Relaxed structures from a DFT study of one CO molecule in amorphous silicon oxycarbide with 9% C and no H (modelled as Si42C10O64)

They can include metastable forms, forms that only their symmetry keeps from distorting, and reference structures, such as a clean host or a free molecule. Many lattices were held, and may come from another functional. Learned potentials proposed many of the starting structures, and made any amorphous part.

A cell of the film with one added CO (11 C, 65 O and 42 Si atoms), relaxed in r2SCAN+rVV10:
118
Lattice="12.1767 0.158 0.2167 0.1586 11.6059 -0.4266 0.2166 -0.4225 12.1184" pbc="T T T"
Si 0.813 10.445 -0.277
Si 2.37 4.039 0.134
O 7.192 9.476 0.193
Si 4.47 6.005 0.281
C 4.896 7.828 0.533
C 3.71 2.784 0.566
Si 3.104 8.58 0.652
Si 11.927 4.82 0.843
Si 5.442 3.281 0.933
O 3.466 0.132 1.035
O 10.743 5.885 1.024
O 6.439 1.972 1.056
C 11.384 3.038 1.137
C 1.686 7.433 1.119
Si 9.437 2.856 1.23
O 0.532 10.082 1.277
C 8.329 4.49 1.397
Si 7.708 9.878 1.646
C 1.282 4.52 1.691
O 7.549 11.442 1.674
Si 3.142 1.529 1.796
O 3.799 5.734 1.829
O 3.149 9.622 1.896
Si 9.537 5.654 2.027
Si 0.568 8.632 1.993
O 9.255 9.673 2.05
O 1.576 1.728 2.199
O 11.286 8.127 2.228
Si 2.221 6.038 2.285
Si 5.736 7.739 2.312
Si 7.28 1.387 2.351
Si 0.514 2.952 2.397
O 8.929 7.081 2.409
O 8.77 2.033 2.492
O 5.697 3.873 2.456
O 6.392 6.298 2.59
O 6.893 8.85 2.584
Si 6.996 4.791 2.729
Si 9.815 8.374 2.794
O 5.236 10.842 2.999
O 3.929 1.563 3.214
Si 4.06 9.738 3.207
O 10.192 4.921 3.334
O 4.632 8.226 3.426
O 0.942 8.837 3.559
O 6.484 1.499 3.774
O 2.023 6.515 3.861
Si 5.077 0.756 4.027
O 12.206 3.084 4.17
O 7.706 4.551 4.181
O 9.796 8.422 4.404
O 3.155 10.315 4.383
Si 9.267 4.615 4.648
Si 1.137 7.672 4.669
O 7.874 10.765 5.196
O 9.82 3.23 5.284
O 11.903 7.122 5.277
Si 10.311 7.353 5.506
Si 3.472 11.404 5.544
O 4.696 0.578 5.608
Si 11.411 2.974 5.589
O 9.52 5.927 5.56
C 7.275 9.951 5.716
O 2.145 0.907 5.962
O 1.709 8.426 6.003
O 11.752 1.581 6.361
O 11.788 4.139 6.66
O 9.961 8.028 6.913
O 3.345 10.462 6.87
O 0.807 10.895 6.946
Si 0.872 0.873 6.971
Si 1.907 9.669 7.06
Si 11.141 4.535 8.106
O 1.327 1.827 8.208
O 11.288 6.14 8.211
O 9.589 4.017 8.252
Si 10.333 7.43 8.357
O 1.859 9.052 8.546
O 2.357 4.343 8.808
O 7.047 3.342 9.132
O 11.038 8.696 9.066
Si 1.326 3.115 9.229
O 4.959 4.918 9.172
O 9.025 6.901 9.159
O 3.361 6.966 9.223
O 11.988 3.849 9.294
Si 8.66 3.261 9.352
O 9.138 1.708 9.457
Si 3.433 5.343 9.547
Si 2.32 8.126 9.772
O 4.654 2.46 9.966
Si 5.705 3.72 9.984
O 9.884 10.937 10.085
O 6.878 7.856 10.231
O 1.149 7.17 10.403
Si 10.575 9.496 10.39
O 3.617 0.142 10.595
Si 8.417 7.41 10.566
Si 9.891 0.933 10.664
O 11.473 1.304 10.665
O 8.862 3.971 10.795
Si 3.557 1.727 10.933
C 1.811 2.461 10.919
O 5.317 9.826 11.035
O 9.502 8.51 11.096
C 2.672 9.206 11.283
O 11.891 9.71 11.265
Si 3.906 10.569 11.275
O 0.514 4.939 11.37
C 3.182 5.202 11.374
Si 6.121 8.512 11.513
Si 0.368 1.466 11.638
Si 1.578 6.16 11.607
O 8.239 6.274 11.712
C 6.059 4.262 11.798
Si 7.908 4.688 11.914
O 0.966 0.022 12.109
O 9.284 1.482 12.067

A cell of the film with one added CO (11 C, 65 O and 42 Si atoms), relaxed in r2SCAN+rVV10:
118
Lattice="12.1767 0.158 0.2167 0.1586 11.6059 -0.4266 0.2166 -0.4225 12.1184" pbc="T T T"
Si 0.871 10.415 -0.258
O 0.813 0.414 0.012
Si 2.433 4.008 0.155
O 7.236 9.483 0.193
Si 4.532 5.973 0.303
C 4.959 7.798 0.546
C 3.776 2.751 0.585
Si 3.166 8.55 0.673
Si 11.99 4.789 0.858
O 3.537 0.096 1.045
Si 5.508 3.246 0.956
O 10.804 5.853 1.04
O 6.504 1.934 1.084
C 1.749 7.403 1.141
Si 9.507 2.825 1.249
C 11.452 3.006 1.155
O 0.586 10.049 1.294
C 8.395 4.455 1.415
Si 7.777 9.845 1.647
C 1.342 4.492 1.706
O 7.637 11.409 1.716
Si 3.211 1.491 1.812
O 3.863 5.706 1.852
O 3.217 9.591 1.919
Si 9.605 5.616 2.049
Si 0.628 8.601 2.014
O 9.326 9.62 2.032
O 1.648 1.697 2.222
Si 2.283 6.005 2.31
Si 5.805 7.703 2.319
O 11.352 8.083 2.264
Si 7.353 1.354 2.376
Si 0.586 2.923 2.418
O 8.84 2.006 2.515
O 5.763 3.836 2.48
O 8.997 7.037 2.451
O 6.456 6.261 2.598
O 6.968 8.808 2.578
Si 7.064 4.757 2.745
Si 9.877 8.34 2.816
O 5.318 10.794 3.024
O 4.009 1.505 3.224
Si 4.134 9.698 3.228
O 10.261 4.872 3.35
O 4.707 8.186 3.441
O 1.002 8.829 3.578
O 6.558 1.46 3.803
O 2.08 6.51 3.88
Si 5.155 0.707 4.048
O 12.262 3.044 4.186
O 7.771 4.521 4.198
O 9.847 8.418 4.425
O 3.233 10.272 4.408
C 3.156 3.882 4.713
Si 9.332 4.587 4.665
Si 1.19 7.663 4.688
O 9.881 3.206 5.313
O 11.957 7.114 5.294
Si 10.362 7.341 5.522
O 4.762 0.543 5.627
Si 11.473 2.945 5.607
O 9.581 5.908 5.564
Si 3.538 11.37 5.563
O 3.735 3.84 5.689
O 2.205 0.869 5.97
O 1.767 8.407 6.025
O 11.815 1.553 6.384
O 11.86 4.112 6.675
O 10.012 7.995 6.938
O 3.406 10.438 6.896
Si 0.938 0.847 6.989
O 0.87 10.873 6.973
Si 1.967 9.645 7.086
Si 11.21 4.505 8.121
O 1.403 1.805 8.218
O 11.358 6.111 8.226
O 9.657 3.99 8.268
Si 10.396 7.396 8.378
O 1.921 9.023 8.569
O 2.421 4.319 8.828
O 11.099 8.663 9.087
Si 1.394 3.088 9.247
O 7.113 3.314 9.152
O 5.025 4.891 9.196
O 3.427 6.939 9.246
O 9.096 6.857 9.187
O 12.054 3.816 9.309
Si 8.728 3.236 9.371
O 9.206 1.684 9.477
Si 3.499 5.315 9.569
Si 2.38 8.096 9.794
O 4.719 2.428 9.984
Si 5.77 3.689 10.004
O 9.944 10.909 10.101
O 6.944 7.816 10.247
O 1.211 7.137 10.423
Si 10.633 9.467 10.408
O 3.672 0.112 10.609
Si 8.482 7.374 10.587
Si 9.955 0.904 10.682
O 11.539 1.271 10.683
O 8.928 3.95 10.812
Si 3.62 1.697 10.95
C 1.876 2.432 10.937
O 5.364 9.782 11.019
O 9.559 8.482 11.115
C 2.728 9.175 11.305
O 11.95 9.684 11.281
Si 3.963 10.535 11.284
O 0.575 4.909 11.385
C 3.245 5.17 11.396
Si 6.178 8.482 11.518
Si 1.64 6.128 11.628
Si 0.433 1.435 11.657
O 8.301 6.248 11.744
C 6.124 4.228 11.82
Si 7.973 4.658 11.936
O 9.35 1.451 12.087

A cell of the film with one added CO (11 C, 65 O and 42 Si atoms), relaxed in r2SCAN+rVV10:
118
Lattice="12.1767 0.158 0.2167 0.1586 11.6059 -0.4266 0.2166 -0.4225 12.1184" pbc="T T T"
Si 0.791 10.468 -0.275
Si 2.354 4.064 0.133
O 7.16 9.54 0.183
Si 4.454 6.03 0.281
C 4.88 7.855 0.529
C 3.694 2.807 0.564
Si 3.087 8.605 0.651
Si 11.911 4.845 0.844
Si 5.427 3.303 0.932
O 3.454 0.154 1.028
O 10.727 5.912 1.02
O 6.422 1.991 1.06
C 11.368 3.064 1.139
C 1.669 7.458 1.119
Si 9.422 2.883 1.235
O 0.511 10.106 1.279
C 8.314 4.514 1.394
Si 7.694 9.906 1.638
C 1.268 4.545 1.691
O 7.552 11.47 1.704
Si 3.126 1.55 1.791
O 3.783 5.761 1.829
O 3.133 9.648 1.894
Si 9.523 5.679 2.024
Si 0.55 8.655 1.995
O 9.244 9.685 2.024
O 1.56 1.751 2.194
O 11.271 8.145 2.24
Si 2.205 6.064 2.285
Si 5.723 7.764 2.305
Si 7.266 1.416 2.357
Si 0.501 2.977 2.396
O 8.914 7.101 2.419
O 8.753 2.069 2.502
O 5.683 3.896 2.454
O 6.376 6.322 2.586
O 6.882 8.871 2.569
Si 6.982 4.816 2.726
Si 9.797 8.4 2.796
O 5.223 10.867 2.992
O 3.91 1.584 3.211
Si 4.048 9.762 3.203
O 10.179 4.939 3.328
O 4.622 8.251 3.422
O 0.931 8.866 3.559
O 6.463 1.529 3.778
O 2.002 6.54 3.862
Si 5.058 0.778 4.024
O 12.2 3.109 4.171
O 7.693 4.574 4.178
O 9.771 8.464 4.405
O 3.144 10.337 4.382
Si 9.254 4.644 4.643
Si 1.117 7.699 4.668
O 9.812 3.26 5.279
O 11.88 7.157 5.274
O 9.502 5.959 5.549
Si 10.287 7.391 5.503
Si 3.456 11.426 5.542
O 4.681 0.598 5.606
Si 11.403 3.003 5.588
O 8.324 0.2 6.017
O 2.128 0.929 5.961
O 1.692 8.451 6.004
O 11.735 1.607 6.362
C 8.034 1.132 6.599
O 11.777 4.166 6.662
O 9.941 8.051 6.917
O 3.327 10.485 6.87
O 0.79 10.921 6.945
Si 0.856 0.898 6.971
Si 1.888 9.693 7.06
Si 11.123 4.556 8.107
O 1.311 1.851 8.208
O 9.574 4.032 8.247
O 11.27 6.161 8.214
Si 10.315 7.451 8.358
O 1.839 9.077 8.546
O 2.338 4.368 8.809
O 7.025 3.364 9.132
O 11.018 8.716 9.072
Si 1.309 3.139 9.23
O 4.941 4.945 9.172
O 9.007 6.918 9.16
O 3.342 6.992 9.222
Si 8.638 3.277 9.344
O 11.97 3.87 9.296
O 9.121 1.727 9.467
Si 3.415 5.368 9.547
Si 2.298 8.15 9.772
O 4.633 2.485 9.966
Si 5.686 3.744 9.983
O 9.864 10.959 10.092
O 6.863 7.878 10.232
O 1.13 7.192 10.403
Si 10.553 9.516 10.395
O 3.592 0.167 10.59
Si 8.4 7.428 10.565
Si 9.873 0.954 10.674
O 11.455 1.326 10.67
O 8.842 3.993 10.787
Si 3.537 1.751 10.931
C 1.793 2.486 10.92
O 5.287 9.843 11.01
O 9.479 8.53 11.1
C 2.648 9.23 11.284
O 11.87 9.731 11.269
Si 3.883 10.592 11.268
O 0.498 4.961 11.37
C 3.165 5.227 11.374
Si 6.101 8.542 11.506
Si 0.351 1.489 11.641
Si 1.561 6.184 11.607
O 8.22 6.297 11.715
C 6.042 4.284 11.797
Si 7.892 4.708 11.91
O 0.947 0.044 12.11
O 9.268 1.501 12.078

A cell of the film with one added CO (11 C, 65 O and 42 Si atoms), relaxed in r2SCAN+rVV10:
118
Lattice="11.4653 -0.0098 0.0348 -0.0104 11.7536 -0.1837 0.0364 -0.1831 11.8966" pbc="T T T"
Si 0.853 6.266 -0.061
Si 11.255 8.873 -0.094
O 1.062 7.874 -0.028
Si 8.113 8.596 0.119
O 3.333 0.611 0.29
Si 2.536 3.957 0.338
Si 5.292 9.467 0.256
O 0.183 10.327 0.425
O 9.243 5.423 0.531
Si 5.561 3.942 0.6
O 1.115 3.338 0.835
Si 8.699 3.955 0.955
C 9.779 8.256 0.957
O 3.899 9.233 1.104
C 6.898 9.5 1.215
Si 9.971 6.469 1.541
C 3.883 3.93 1.599
C 7.863 1.151 1.676
C 0.257 5.884 1.674
C 7.014 4.076 1.786
Si 3.122 0.207 1.858
O 4.105 6.783 1.94
Si 0.351 10.883 1.92
O 11.153 0.588 2.026
Si 0.151 3.963 2.006
Si 7.476 11.168 2.009
C 9.925 3.24 2.125
O 9.062 10.805 2.204
O 1.934 10.976 2.153
O 4.535 11.415 2.205
Si 9.777 1.371 2.37
Si 3.735 8.292 2.418
O 6.78 6.859 2.487
Si 9.617 9.307 2.521
O 2.827 1.554 2.653
Si 6.951 2.47 2.741
Si 6.85 8.453 2.734
Si 3.88 5.401 2.756
O 2.137 8.117 2.866
Si 3.896 2.688 3.037
O 9.337 6.211 3.031
O 11.125 9.777 2.997
Si 6.721 5.369 3.133
Si 1.217 6.726 3.127
O 5.418 2.119 3.19
O 8.37 8.719 3.425
O 0.82 3.558 3.451
C 5.223 8.956 3.543
O 6.712 11.284 3.484
O 5.205 5.018 3.596
Si 5.151 10.788 3.561
Si 9.423 3.141 3.947
O 9.881 1.557 4.047
C 2.474 5.682 3.979
O 7.799 2.9 4.08
O 0.027 6.788 4.275
O 3.246 3.165 4.476
Si 10.067 6.016 4.482
Si 1.874 4.056 4.577
O 7.409 5.433 4.606
O 10.015 4.393 4.802
O 4.162 11.23 4.772
O 4.581 6.979 5.127
Si 5.474 8.282 5.242
Si 3.07 6.605 5.463
O 9.32 6.743 5.705
O 6.94 7.79 5.713
Si 7.739 6.39 5.864
O 2.143 7.907 5.879
O 1.129 4.1 6.036
Si 4.126 10.656 6.293
O 4.96 9.274 6.39
O 3.374 5.77 6.834
O 2.661 10.302 6.885
O 7.494 5.603 7.239
Si 1.973 8.858 7.217
O 5.008 -0.034 7.274
Si 0.888 4.46 7.607
O 0.452 9.172 7.683
O 1.246 6.005 8.037
O 10.827 4.544 8.198
Si 2.817 6.371 8.242
O 2.823 7.994 8.363
O 1.897 3.493 8.453
O 10.287 7.302 8.517
O 9.476 10.053 8.608
Si 5.785 0.052 8.66
O 6.614 1.434 8.686
Si 10.653 8.878 8.716
O 4.566 3.074 8.849
Si 7.456 5.346 8.831
O 6.859 10.627 8.774
Si 10.421 5.813 9.208
O 7.003 3.87 9.254
Si 3.218 3.777 9.364
O 3.447 5.416 9.38
O 6.361 6.394 9.414
Si 5.993 2.669 9.535
O 8.881 5.509 9.56
Si 8.248 10.526 9.631
O 4.548 0.209 9.722
C 0.744 0.427 10.055
O 11.08 8.973 10.254
O 11.354 5.785 10.579
O 8.29 0.162 10.744
O 11.48 1.079 10.657
O 8.244 9.273 10.651
O 3.009 3.099 10.827
Si 6.077 6.593 10.993
O 5.231 7.98 11.15
Si 4.752 0.468 11.31
C 5.901 2.059 11.376
O 5.429 10.769 11.5
O 8.618 2.762 11.553
O 5.54 5.146 11.571
Si 7.718 1.393 11.725
O 7.489 6.969 11.697
O 2.3 5.321 11.754

A cell of the film with one added CO (11 C, 65 O and 42 Si atoms), relaxed in r2SCAN+rVV10:
118
Lattice="11.4653 -0.0098 0.0348 -0.0104 11.7536 -0.1837 0.0364 -0.1831 11.8966" pbc="T T T"
Si 0.852 6.274 -0.053
Si 11.249 8.88 -0.085
O 1.059 7.883 -0.01
Si 8.111 8.59 0.12
O 3.342 0.621 0.289
Si 2.531 3.958 0.339
Si 5.293 9.465 0.256
O 0.148 10.338 0.44
O 9.242 5.416 0.536
Si 5.557 3.938 0.603
O 1.108 3.337 0.835
Si 8.698 3.95 0.962
C 9.772 8.25 0.957
O 3.901 9.227 1.104
C 6.898 9.497 1.216
Si 9.968 6.466 1.544
C 3.877 3.925 1.602
C 7.861 1.148 1.684
C 0.256 5.883 1.68
C 7.01 4.072 1.788
Si 3.121 0.201 1.851
O 4.103 6.778 1.941
Si 0.348 10.88 1.94
Si 0.148 3.962 2.011
Si 7.475 11.163 2.015
O 11.154 0.589 2.054
C 9.922 3.236 2.135
O 1.941 10.956 2.12
O 9.061 10.801 2.217
O 4.535 11.411 2.204
Si 9.773 1.367 2.384
Si 3.734 8.288 2.418
O 6.776 6.855 2.487
Si 9.615 9.299 2.522
O 2.821 1.541 2.661
Si 6.944 2.467 2.745
Si 6.847 8.449 2.734
Si 3.878 5.397 2.758
O 2.138 8.115 2.87
Si 3.887 2.681 3.039
O 9.337 6.208 3.035
O 11.122 9.757 3
Si 6.718 5.365 3.135
Si 1.215 6.726 3.131
O 5.411 2.116 3.192
O 8.365 8.715 3.427
O 0.818 3.555 3.458
C 5.22 8.953 3.544
O 6.708 11.279 3.49
O 5.203 5.013 3.599
Si 5.147 10.785 3.561
Si 9.413 3.145 3.954
C 2.474 5.681 3.981
O 9.865 1.559 4.063
O 7.788 2.903 4.084
O 0.027 6.786 4.281
O 3.24 3.161 4.48
Si 10.066 6.016 4.487
Si 1.872 4.06 4.582
O 7.407 5.434 4.608
O 10.009 4.393 4.809
O 4.157 11.227 4.773
C 0.867 0.367 5.084
O 4.582 6.976 5.129
Si 5.475 8.279 5.242
Si 3.071 6.603 5.466
O 9.319 6.744 5.708
O 6.94 7.789 5.715
Si 7.739 6.389 5.867
O 2.147 7.908 5.882
O 0.984 1.08 5.961
O 1.127 4.126 6.038
Si 4.134 10.655 6.296
O 4.964 9.271 6.391
O 3.375 5.771 6.838
O 2.67 10.302 6.895
O 7.494 5.602 7.241
Si 1.98 8.857 7.222
O 5.017 -0.034 7.273
Si 0.892 4.467 7.613
O 0.461 9.181 7.69
O 1.25 6.012 8.051
O 10.831 4.55 8.207
Si 2.823 6.373 8.248
O 2.831 7.996 8.367
O 1.906 3.501 8.451
O 10.293 7.306 8.516
O 9.48 10.052 8.612
Si 5.793 0.053 8.66
O 6.621 1.435 8.688
Si 10.659 8.881 8.722
Si 7.459 5.347 8.834
O 6.866 10.627 8.776
O 4.573 3.076 8.854
Si 10.425 5.821 9.212
O 7.013 3.87 9.26
Si 3.224 3.779 9.365
O 3.456 5.419 9.385
O 6.359 6.39 9.415
Si 6 2.67 9.538
O 8.883 5.519 9.563
Si 8.254 10.524 9.635
O 4.554 0.208 9.72
O 11.091 8.971 10.258
O 11.353 5.797 10.586
O 8.245 9.267 10.652
O 8.293 0.158 10.752
O 3.013 3.104 10.829
Si 6.074 6.589 10.995
O 5.231 7.979 11.148
Si 4.758 0.468 11.309
C 5.906 2.057 11.377
O 5.429 10.766 11.499
O 8.625 2.754 11.561
O 5.536 5.143 11.574
Si 7.719 1.388 11.731
O 7.485 6.964 11.699
O 2.296 5.323 11.758

A cell of the film with one added CO (11 C, 65 O and 42 Si atoms), relaxed in r2SCAN+rVV10:
118
Lattice="11.4653 -0.0098 0.0348 -0.0104 11.7536 -0.1837 0.0364 -0.1831 11.8966" pbc="T T T"
Si 0.859 6.269 -0.062
Si 11.255 8.872 -0.097
O 1.066 7.878 -0.024
Si 8.117 8.593 0.118
O 3.343 0.615 0.285
Si 2.54 3.958 0.334
Si 5.297 9.466 0.252
O 0.172 10.33 0.416
O 9.249 5.419 0.528
Si 5.565 3.94 0.598
O 1.115 3.338 0.824
Si 8.705 3.952 0.954
C 9.781 8.254 0.956
O 3.905 9.23 1.1
C 6.902 9.499 1.213
Si 9.975 6.467 1.538
C 3.886 3.928 1.596
C 7.867 1.15 1.675
C 0.262 5.883 1.672
Si 3.124 0.206 1.85
C 7.019 4.075 1.783
O 4.11 6.78 1.939
Si 0.352 10.884 1.909
O 11.156 0.59 2.024
Si 0.155 3.962 2.002
Si 7.48 11.166 2.008
C 9.929 3.238 2.126
O 1.937 10.974 2.137
O 9.065 10.804 2.206
O 4.537 11.413 2.2
Si 9.78 1.37 2.372
Si 3.74 8.29 2.415
O 6.783 6.858 2.486
Si 9.622 9.306 2.519
O 2.83 1.551 2.649
Si 6.955 2.469 2.739
Si 6.854 8.453 2.732
Si 3.884 5.399 2.754
O 2.143 8.115 2.864
Si 3.899 2.685 3.033
O 9.341 6.207 3.028
O 11.13 9.778 2.99
Si 6.726 5.367 3.131
Si 1.221 6.725 3.124
O 5.421 2.117 3.186
O 0.827 3.556 3.445
O 8.374 8.718 3.424
C 5.227 8.956 3.54
O 6.713 11.284 3.482
O 5.21 5.014 3.593
Si 5.153 10.788 3.557
Si 9.427 3.141 3.948
O 9.883 1.556 4.049
C 2.478 5.68 3.977
O 7.802 2.9 4.077
O 0.031 6.788 4.272
O 3.251 3.162 4.473
Si 10.071 6.016 4.479
Si 1.878 4.053 4.574
O 7.413 5.433 4.605
O 10.019 4.393 4.801
O 4.163 11.229 4.768
O 4.584 6.978 5.118
Si 5.477 8.281 5.239
Si 3.074 6.606 5.46
O 9.323 6.745 5.7
O 6.941 7.789 5.714
Si 7.744 6.39 5.862
O 2.149 7.91 5.875
O 1.135 4.096 6.034
Si 4.129 10.656 6.289
O 4.958 9.271 6.387
O 3.382 5.775 6.832
O 2.663 10.307 6.886
O 7.502 5.603 7.237
Si 1.976 8.86 7.213
O 5.013 -0.035 7.269
Si 0.896 4.456 7.605
O 0.456 9.18 7.681
O 1.252 6.005 8.031
O 10.836 4.541 8.2
Si 2.821 6.375 8.239
O 1.919 3.501 8.448
O 2.824 7.999 8.36
O 11.24 1.319 8.479
O 10.297 7.297 8.498
O 9.474 10.044 8.601
Si 5.79 0.053 8.656
O 6.622 1.434 8.681
Si 10.655 8.872 8.711
O 4.583 3.086 8.848
Si 7.467 5.346 8.83
O 6.862 10.627 8.772
C 0.188 0.59 9.202
Si 10.432 5.814 9.202
O 7.023 3.868 9.254
Si 3.234 3.787 9.362
O 3.457 5.428 9.38
O 6.369 6.39 9.412
Si 6.006 2.671 9.533
O 8.891 5.515 9.56
Si 8.251 10.521 9.628
O 4.553 0.212 9.716
O 11.077 8.953 10.249
O 11.363 5.79 10.575
O 8.244 9.27 10.649
O 8.302 0.161 10.739
O 3.023 3.106 10.824
Si 6.082 6.59 10.991
O 5.237 7.979 11.146
Si 4.759 0.468 11.305
C 5.911 2.058 11.372
O 5.434 10.767 11.493
O 8.632 2.756 11.553
O 5.544 5.144 11.568
Si 7.725 1.39 11.723
O 7.492 6.966 11.697
O 2.305 5.323 11.754

A cell of the film with one added CO (11 C, 65 O and 42 Si atoms), relaxed in r2SCAN+rVV10:
118
Lattice="11.4653 -0.0098 0.0348 -0.0104 11.7536 -0.1837 0.0364 -0.1831 11.8966" pbc="T T T"
Si 0.856 6.268 -0.059
Si 11.256 8.873 -0.1
O 1.064 7.876 -0.025
Si 8.115 8.598 0.114
O 3.338 0.616 0.289
Si 2.536 3.956 0.337
Si 5.295 9.466 0.252
O 0.177 10.331 0.414
O 9.244 5.421 0.53
Si 5.561 3.941 0.601
O 1.111 3.338 0.829
Si 8.701 3.954 0.957
C 9.78 8.256 0.952
O 3.902 9.23 1.1
C 6.9 9.499 1.212
Si 9.972 6.47 1.538
C 3.883 3.928 1.598
C 7.863 1.152 1.676
C 0.258 5.884 1.674
C 7.015 4.075 1.786
Si 3.122 0.208 1.854
O 4.107 6.781 1.938
Si 0.35 10.886 1.907
O 11.152 0.591 2.015
Si 0.151 3.962 2.005
Si 7.477 11.168 2.006
C 9.925 3.24 2.129
O 1.933 10.977 2.142
O 9.063 10.806 2.2
O 4.536 11.413 2.202
Si 9.777 1.372 2.368
Si 3.738 8.291 2.415
O 6.781 6.858 2.485
Si 9.62 9.308 2.516
O 2.829 1.552 2.654
Si 6.953 2.469 2.743
Si 6.853 8.453 2.73
Si 3.881 5.399 2.755
O 2.14 8.117 2.864
Si 3.897 2.687 3.037
O 9.338 6.215 3.028
O 11.127 9.781 2.988
Si 6.722 5.368 3.131
Si 1.218 6.726 3.125
O 5.419 2.118 3.191
O 0.824 3.556 3.448
O 8.372 8.721 3.421
C 5.225 8.955 3.54
O 6.713 11.283 3.483
O 5.207 5.017 3.595
Si 5.152 10.787 3.557
O 9.882 1.55 4.043
Si 9.424 3.136 3.956
C 2.475 5.681 3.978
O 7.799 2.896 4.082
O 0.029 6.792 4.273
O 3.248 3.165 4.477
Si 10.069 6.018 4.478
Si 1.875 4.055 4.575
O 7.411 5.432 4.604
O 10.021 4.396 4.796
O 4.162 11.229 4.769
O 4.584 6.977 5.123
Si 5.477 8.281 5.239
Si 3.072 6.604 5.46
O 9.322 6.744 5.701
O 6.942 7.789 5.711
Si 7.743 6.39 5.862
O 2.146 7.907 5.874
O 1.13 4.099 6.035
Si 4.126 10.654 6.289
O 4.96 9.271 6.386
O 3.378 5.772 6.833
O 9.261 2.224 6.91
O 2.661 10.303 6.882
O 7.499 5.603 7.237
Si 1.972 8.858 7.211
O 5.007 -0.037 7.272
Si 0.894 4.463 7.605
O 0.451 9.177 7.677
C 9.431 1.507 7.774
O 1.248 6.01 8.031
O 10.835 4.542 8.204
Si 2.819 6.376 8.239
O 2.823 7.999 8.359
O 1.905 3.499 8.45
O 10.291 7.295 8.507
O 9.471 10.036 8.599
Si 5.783 0.05 8.659
O 6.606 1.436 8.68
Si 10.652 8.871 8.71
O 4.572 3.087 8.849
Si 7.462 5.344 8.828
O 6.864 10.632 8.769
O 7.018 3.862 9.245
Si 10.426 5.813 9.208
Si 3.222 3.784 9.365
O 3.447 5.425 9.382
O 6.363 6.386 9.412
Si 5.994 2.672 9.535
O 8.886 5.507 9.56
Si 8.256 10.53 9.625
O 4.547 0.209 9.72
O 11.087 8.961 10.245
O 11.357 5.789 10.58
O 8.246 9.278 10.649
O 8.289 0.161 10.748
O 3.017 3.104 10.827
Si 6.08 6.591 10.991
O 5.234 7.979 11.146
Si 4.755 0.469 11.309
C 5.904 2.06 11.373
O 5.43 10.768 11.496
O 8.624 2.76 11.554
O 5.544 5.145 11.57
Si 7.719 1.392 11.725
O 7.492 6.97 11.692
O 2.302 5.321 11.756

A cell of the film with one added CO (11 C, 65 O and 42 Si atoms), relaxed in r2SCAN+rVV10:
118
Lattice="11.4653 -0.0098 0.0348 -0.0104 11.7536 -0.1837 0.0364 -0.1831 11.8966" pbc="T T T"
Si 11.295 8.895 -0.074
Si 0.898 6.295 -0.037
O 1.108 7.904 0.007
Si 8.158 8.614 0.136
O 3.389 0.645 0.311
Si 5.339 9.488 0.275
Si 2.578 3.979 0.354
O 0.2 10.36 0.433
Si 5.604 3.963 0.621
O 9.287 5.441 0.553
O 1.156 3.358 0.852
Si 8.744 3.974 0.978
C 9.82 8.273 0.973
O 3.947 9.252 1.124
C 6.944 9.52 1.234
C 3.924 3.948 1.618
Si 10.016 6.489 1.562
C 7.907 1.171 1.7
C 0.303 5.906 1.696
C 7.058 4.095 1.806
Si 3.167 0.229 1.873
Si 0.391 10.902 1.931
Si 0.196 3.986 2.027
O 4.15 6.801 1.958
Si 7.52 11.186 2.032
O 11.198 0.61 2.061
C 9.969 3.26 2.15
O 1.978 10.99 2.143
O 9.107 10.825 2.231
O 4.577 11.433 2.227
Si 9.818 1.391 2.397
Si 3.782 8.311 2.437
O 6.826 6.878 2.505
Si 9.662 9.323 2.536
O 2.868 1.566 2.686
Si 6.992 2.49 2.762
Si 3.923 5.421 2.777
Si 6.896 8.472 2.752
O 2.185 8.139 2.888
O 11.173 9.784 3
Si 3.936 2.708 3.058
O 9.385 6.231 3.053
Si 1.264 6.748 3.15
O 5.458 2.138 3.208
Si 6.766 5.389 3.152
O 8.415 8.737 3.443
O 0.866 3.582 3.472
O 6.754 11.303 3.506
O 5.25 5.039 3.615
C 5.268 8.974 3.563
Si 5.193 10.806 3.582
Si 9.462 3.166 3.969
C 2.521 5.704 4
O 9.915 1.58 4.075
O 7.837 2.922 4.101
O 0.074 6.811 4.298
O 3.295 3.192 4.498
Si 10.115 6.037 4.504
Si 1.917 4.078 4.604
O 7.455 5.452 4.625
O 10.058 4.413 4.825
O 4.206 11.247 4.797
O 0.868 11.658 5.011
O 4.63 6.997 5.153
Si 5.525 8.3 5.261
C 1.045 0.994 5.471
Si 3.117 6.625 5.487
O 9.367 6.761 5.727
O 6.991 7.809 5.728
Si 7.787 6.408 5.883
O 2.198 7.934 5.905
O 1.172 4.174 6.057
Si 4.19 10.676 6.32
O 5.024 9.295 6.411
O 3.42 5.793 6.859
O 2.734 10.324 6.934
Si 2.034 8.88 7.246
O 5.074 -0.007 7.29
O 7.538 5.623 7.258
Si 0.941 4.498 7.633
O 0.514 9.204 7.712
O 1.3 6.039 8.082
O 10.879 4.576 8.223
Si 2.875 6.396 8.271
O 2.886 8.019 8.39
O 1.954 3.524 8.465
O 10.336 7.327 8.52
O 9.531 10.077 8.627
Si 5.844 0.077 8.681
O 6.673 1.459 8.71
Si 10.705 8.9 8.733
O 6.916 10.65 8.794
O 4.62 3.094 8.869
Si 7.503 5.372 8.851
Si 10.469 5.846 9.227
O 7.057 3.896 9.28
Si 3.272 3.8 9.382
O 3.51 5.439 9.404
O 6.404 6.415 9.432
Si 6.046 2.693 9.557
O 8.928 5.543 9.579
O 4.604 0.231 9.739
Si 8.304 10.548 9.651
O 11.129 8.976 10.27
O 11.394 5.824 10.604
O 8.293 9.292 10.669
O 8.343 0.182 10.768
O 3.06 3.124 10.846
Si 6.119 6.613 11.012
O 5.276 8.003 11.168
Si 4.805 0.493 11.329
C 5.952 2.081 11.396
O 5.475 10.79 11.521
O 8.671 2.779 11.577
O 5.583 5.167 11.592
Si 7.766 1.412 11.747
O 7.531 6.988 11.715
O 2.341 5.343 11.772
